Relaxed structures from a DFT study of these cases:
- the reaction pyrrole → NC4H4* + H* (by N-H scission) on amorphous HfO2 with 6.7 OH per nm²
- the reaction OH* + pyrrole → NC4H4* + H2O on amorphous HfO2 with 6.7 OH per nm²
- pyrrole adsorbed on amorphous HfO2 with 6.7 OH per nm²

They can include metastable forms and reference structures, such as a clean host or a free molecule. Learned potentials proposed many of the starting structures, and made any amorphous part.

A slab (C4H19Hf28NO63), relaxed in r2SCAN+rVV10 with the first 49 atoms held:
115
Lattice="11.0452 0 0 -0.3012 10.8186 0 0 0 32.5" pbc="T T F"
H 3.936 6.808 6
O 4.146 7.474 6.655
H 0.503 1.544 7.021
H 2.618 3.776 7.006
O 1.034 0.885 7.479
O 1.971 3.436 7.627
H 6.892 8.544 7.691
O 1.544 9.102 7.87
O 9.528 8.735 8.066
Hf 3.057 7.979 8.209
H 4.377 10.627 8.22
O 2.018 6.307 8.3
O 4.565 9.685 8.312
O 6.901 8.256 8.61
Hf -0.088 9.996 8.558
O 10.165 4.413 8.75
Hf 2.333 1.742 8.914
O 4.261 1.958 8.916
Hf 1.026 4.792 8.981
H 6.879 6.044 8.958
O 9.872 0.572 9.287
O 6.962 5.309 9.578
O 7.57 2.533 9.751
Hf 8.725 8.243 9.782
O 1.72 0.124 9.932
Hf 5.617 9.168 10.042
O 1.548 3.061 10.13
Hf 8.717 4.309 10.109
O 3.958 7.954 10.117
Hf 5.618 2.347 10.356
O 9.403 6.454 10.39
O 10.53 9.066 10.431
O 5.564 0.263 10.567
Hf 8.797 1.012 10.78
O 7.66 9.826 10.836
O 0.983 5.385 10.872
O 5.046 4.194 10.951
O 6.887 7.56 10.973
O 9.74 2.813 11.216
Hf 6.206 5.764 11.69
O 1.466 8.172 11.661
Hf 0.732 10.249 11.7
Hf -0.152 6.857 11.828
Hf 0.517 3.438 11.92
O 7.726 4.499 11.956
O 4.279 2.08 12.061
O 6.846 1.814 12.203
Hf 3.387 7.977 12.179
O 5.192 9.052 12.168
O 9.956 0.168 12.263
O 0.982 1.48 12.339
O 4.177 6.115 12.333
O 2.797 10.182 12.546
Hf 5.143 0.296 12.633
O 10.292 5.04 12.595
Hf 7.386 8.7 12.741
Hf 4.031 3.997 12.783
O 9.408 8.095 12.791
O 2.086 3.897 13.155
O 6.744 6.885 13.465
O 6.69 10.464 13.481
Hf 7.487 3.124 13.591
O 5.791 4.256 13.599
O 0.452 9.908 13.728
O 0.39 6.876 13.92
Hf 10.792 1.066 13.992
O -0.068 3.158 14.224
O 3.015 8.117 14.241
O 8.864 1.732 14.269
O 4.441 0.143 14.532
Hf 10.237 5.159 14.58
Hf 10.162 8.6 14.753
O 7.938 8.769 14.832
Hf 2.251 10.092 14.765
O 8.3 4.664 14.85
H 5.802 4.876 14.908
O 3.211 5.219 15.022
Hf 7.909 0.13 15.134
O 1.57 1.229 15.068
O 6.577 1.885 15.102
O 3.9 2.855 15.207
Hf 1.869 3.332 15.154
Hf 7.411 6.714 15.38
Hf 1.935 6.806 15.38
O 9.626 10.521 15.391
O 9.454 6.839 15.619
O 0.752 5.051 15.817
O 5.887 5.321 15.826
O 0.991 8.628 15.859
Hf 4.918 1.362 16.072
H 8.302 3.748 16.631
O 3.112 10.712 16.706
O 6.241 10.717 16.702
Hf 4.204 4.711 16.819
O 6.635 7.666 16.951
H 6.135 9.792 16.996
O 2.389 3.572 17.223
O 2.941 6.472 17.184
H 6.062 7.151 17.544
H 2.514 10.782 17.456
O 5.052 2.85 17.575
N 8.275 3.716 17.648
H 1.709 4.1 17.658
H 7.887 1.637 17.983
H 8.53 5.806 18.03
H 3.145 6.948 17.993
H 5.744 2.888 18.253
C 7.956 2.626 18.408
C 8.281 4.836 18.432
O 4.967 5.601 18.449
H 5.737 5.249 18.911
C 7.759 3.053 19.705
C 7.966 4.458 19.72
H 7.527 2.422 20.548
H 7.924 5.111 20.577
